Relaxed structures: R3m RbIO3(11-20) on P4mm BaTiO3(110)

3 cells of RbIO3(11-20) on 4 of BaTiO3(110), with [0001] along [001]; the film is strained by +4.2% and +2.8% in the plane and −2.2% along its normal. The learned potential PET-MAD placed the film on the substrate, for up to three pairs of terminations. DFT then relaxed up to 6 Å on each side of the interface, with the rest of the substrate held and the rest of the film rigid, and the same atoms of each slab alone.

The strained slab of R3m RbIO3(11-20) alone (18 I, 54 O and 18 Rb atoms), relaxed in r2SCAN+rVV10:
90
Lattice="8.0758 0 0 0 11.2463 0 0 0 30.72" pbc="T T F"
O 7.986 0.344 6.614
O 2.6 4.09 6.614
O 5.293 7.844 6.612
I 6.801 1.256 7.613
I 1.417 5.003 7.612
I 4.108 8.754 7.612
Rb 2.51 1.297 7.672
O 7.542 2.916 7.672
Rb 5.196 5.051 7.675
O 2.158 6.663 7.667
Rb 7.892 8.796 7.672
O 4.847 10.414 7.67
O 7.266 0.621 9.244
O 4.686 2.449 9.249
O 1.884 4.372 9.243
O 7.378 6.199 9.249
O 4.575 8.119 9.242
O 1.993 9.944 9.249
O 2.067 1.045 10.713
I 3.896 3.193 10.711
O 4.759 4.794 10.714
I 6.588 6.942 10.711
O 7.45 8.543 10.715
I 1.204 10.69 10.71
Rb 7.777 3.213 10.762
Rb 2.392 6.962 10.761
Rb 5.084 10.71 10.762
O 4.798 2.352 12.053
O 7.49 6.1 12.053
O 2.106 9.849 12.053
O 7.482 0.483 12.483
O 2.098 4.232 12.483
O 4.79 7.98 12.483
Rb 2.426 1.361 13.819
I 6.575 1.351 13.817
O 7.275 3.038 13.816
I 1.191 5.1 13.817
Rb 5.118 5.11 13.819
O 1.891 6.787 13.816
I 3.883 8.849 13.817
Rb 7.81 8.859 13.819
O 4.583 10.535 13.816
O 7.49 0.477 15.142
O 2.106 4.226 15.142
O 4.798 7.975 15.142
O 4.79 2.357 15.571
O 7.482 6.106 15.571
O 2.098 9.855 15.571
O 1.891 1.163 16.905
I 3.883 3.226 16.905
Rb 7.81 3.236 16.908
O 4.583 4.912 16.905
Rb 2.426 6.985 16.908
I 6.575 6.975 16.905
O 7.275 8.661 16.905
I 1.191 10.723 16.905
Rb 5.118 10.733 16.908
O 4.798 2.352 18.231
O 7.49 6.1 18.231
O 2.106 9.849 18.231
O 7.482 0.483 18.66
O 2.098 4.232 18.66
O 4.79 7.98 18.66
Rb 2.381 1.342 19.988
I 6.577 1.334 20.013
O 7.438 2.952 19.999
I 1.193 5.082 20.013
Rb 5.073 5.091 19.988
O 2.054 6.701 19.999
I 3.885 8.831 20.013
Rb 7.765 8.839 19.988
O 4.746 10.45 19.999
O 7.383 0.587 21.48
O 4.573 2.486 21.492
O 1.999 4.335 21.48
O 7.265 6.235 21.492
O 4.691 8.084 21.48
O 1.881 9.983 21.492
O 2.145 1.05 23.086
I 4.113 3.118 23.142
Rb 7.895 3.182 23.055
O 4.837 4.799 23.086
Rb 2.511 6.93 23.055
I 6.805 6.866 23.142
O 7.529 8.548 23.086
I 1.421 10.615 23.142
Rb 5.203 10.679 23.055
O 5.321 2.204 24.141
O 8.013 5.953 24.141
O 2.629 9.702 24.141
